Relaxed structures from a DFT study of PF adsorbed on Al-terminated RuAl(100)

They can include metastable forms and reference structures, such as a clean host or a free molecule. Learned potentials proposed many of the starting structures, and made any amorphous part.

A slab (Al48FPRu36), relaxed in rev-vdW-DF2 with the first 48 atoms held:
86
Lattice="10.7907 0 0 -4.1503 9.9606 0 0 0 25" pbc="T T F"
Al 0 0 6
Al 4.15 0.83 6
Al 8.3 1.66 6
Al 1.66 2.49 6
Al 5.81 3.32 6
Al -0.83 4.15 6
Al 3.32 4.98 6
Al 7.471 5.81 6
Al 0.83 6.64 6
Al 4.98 7.471 6
Al -1.66 8.3 6
Al 2.49 9.131 6
Ru 2.075 0.415 7.496
Ru 6.225 1.245 7.496
Ru -0.415 2.075 7.496
Ru 3.735 2.905 7.496
Ru 7.886 3.735 7.496
Ru 1.245 4.565 7.496
Ru 5.395 5.395 7.496
Ru -1.245 6.225 7.496
Ru 2.905 7.056 7.496
Ru 7.055 7.886 7.496
Ru 0.415 8.716 7.496
Ru 4.565 9.546 7.496
Al 0 0 8.993
Al 4.15 0.83 8.993
Al 8.3 1.66 8.993
Al 1.66 2.49 8.993
Al 5.81 3.32 8.993
Al -0.83 4.15 8.993
Al 3.32 4.98 8.993
Al 7.471 5.81 8.993
Al 0.83 6.64 8.993
Al 4.98 7.471 8.993
Al -1.66 8.3 8.993
Al 2.49 9.131 8.993
Ru 2.075 0.415 10.489
Ru 6.225 1.245 10.489
Ru -0.415 2.075 10.489
Ru 3.735 2.905 10.489
Ru 7.886 3.735 10.489
Ru 1.245 4.565 10.489
Ru 5.395 5.395 10.489
Ru -1.245 6.225 10.489
Ru 2.905 7.056 10.489
Ru 7.055 7.886 10.489
Ru 0.415 8.716 10.489
Ru 4.565 9.546 10.489
Al 4.168 0.838 11.992
Al 8.248 1.654 11.965
Al 1.712 2.497 11.965
Al 5.793 3.313 11.992
Al -0.844 4.201 11.965
Al 3.324 4.972 11.979
Al 7.471 5.83 11.992
Al 0.82 6.641 11.979
Al 4.99 7.47 11.979
Al -1.661 8.281 11.992
Al 2.486 9.139 11.979
Al 6.655 9.91 11.965
Ru -0.415 2.075 13.3
Ru 2.066 0.421 13.519
Ru 7.894 3.729 13.519
Ru 1.233 4.547 13.514
Ru 5.388 5.401 13.54
Ru 2.905 7.056 13.522
Ru 0.422 8.711 13.54
Ru 4.578 9.564 13.514
Ru 6.255 1.254 13.591
Ru 3.706 2.897 13.591
Ru -1.242 6.196 13.59
Ru 7.052 7.916 13.591
Al 4.138 0.821 14.81
Al 5.822 3.33 14.81
Al 3.292 4.978 14.804
Al 7.466 5.796 14.81
Al 0.839 6.614 14.804
Al 4.971 7.497 14.804
Al -1.656 8.316 14.81
Al 2.518 9.133 14.804
Al -0.024 0.129 14.895
Al 8.428 1.688 14.895
Al 1.533 2.463 14.894
Al -0.806 4.023 14.894
P -0.415 2.075 16.49
F -0.414 2.07 18.169

A slab (Al48FPRu36), relaxed in rev-vdW-DF2 with the first 48 atoms held:
86
Lattice="10.7907 0 0 -4.1503 9.9606 0 0 0 25" pbc="T T F"
Al 0 0 6
Al 4.15 0.83 6
Al 8.3 1.66 6
Al 1.66 2.49 6
Al 5.81 3.32 6
Al -0.83 4.15 6
Al 3.32 4.98 6
Al 7.471 5.81 6
Al 0.83 6.64 6
Al 4.98 7.471 6
Al -1.66 8.3 6
Al 2.49 9.131 6
Ru 2.075 0.415 7.496
Ru 6.225 1.245 7.496
Ru -0.415 2.075 7.496
Ru 3.735 2.905 7.496
Ru 7.886 3.735 7.496
Ru 1.245 4.565 7.496
Ru 5.395 5.395 7.496
Ru -1.245 6.225 7.496
Ru 2.905 7.056 7.496
Ru 7.055 7.886 7.496
Ru 0.415 8.716 7.496
Ru 4.565 9.546 7.496
Al 0 0 8.993
Al 4.15 0.83 8.993
Al 8.3 1.66 8.993
Al 1.66 2.49 8.993
Al 5.81 3.32 8.993
Al -0.83 4.15 8.993
Al 3.32 4.98 8.993
Al 7.471 5.81 8.993
Al 0.83 6.64 8.993
Al 4.98 7.471 8.993
Al -1.66 8.3 8.993
Al 2.49 9.131 8.993
Ru 2.075 0.415 10.489
Ru 6.225 1.245 10.489
Ru -0.415 2.075 10.489
Ru 3.735 2.905 10.489
Ru 7.886 3.735 10.489
Ru 1.245 4.565 10.489
Ru 5.395 5.395 10.489
Ru -1.245 6.225 10.489
Ru 2.905 7.056 10.489
Ru 7.055 7.886 10.489
Ru 0.415 8.716 10.489
Ru 4.565 9.546 10.489
Al 0.003 0.001 11.966
Al 4.154 0.841 11.989
Al 8.292 1.663 11.969
Al 1.668 2.499 11.98
Al 5.809 3.296 11.979
Al -0.826 4.142 11.964
Al 3.316 4.976 11.984
Al 7.47 5.81 11.965
Al 0.842 6.643 11.982
Al 4.978 7.468 11.983
Al -1.663 8.313 11.966
Al 2.482 9.13 11.983
Ru 2.07 0.426 13.534
Ru -0.417 2.076 13.519
Ru 7.89 3.726 13.528
Ru 1.245 4.595 13.539
Ru 5.393 5.387 13.493
Ru -1.234 6.228 13.474
Ru 2.895 7.051 13.495
Ru 7.055 7.887 13.528
Ru 0.419 8.694 13.534
Ru 4.555 9.542 13.489
Ru 6.232 1.218 13.573
Ru 3.736 2.928 13.572
Al 4.147 0.806 14.799
Al 8.312 1.635 14.801
Al 1.647 2.522 14.798
Al 5.814 3.334 14.802
Al -0.823 4.17 14.781
Al 7.482 5.812 14.768
Al -1.651 8.289 14.781
Al 6.62 9.958 14.786
Al 3.307 5.035 14.913
Al 5.033 7.476 14.875
Al 2.498 9.071 14.908
Al 0.794 6.637 15.036
P 3.202 7.11 16.263
F 0.197 6.529 16.646
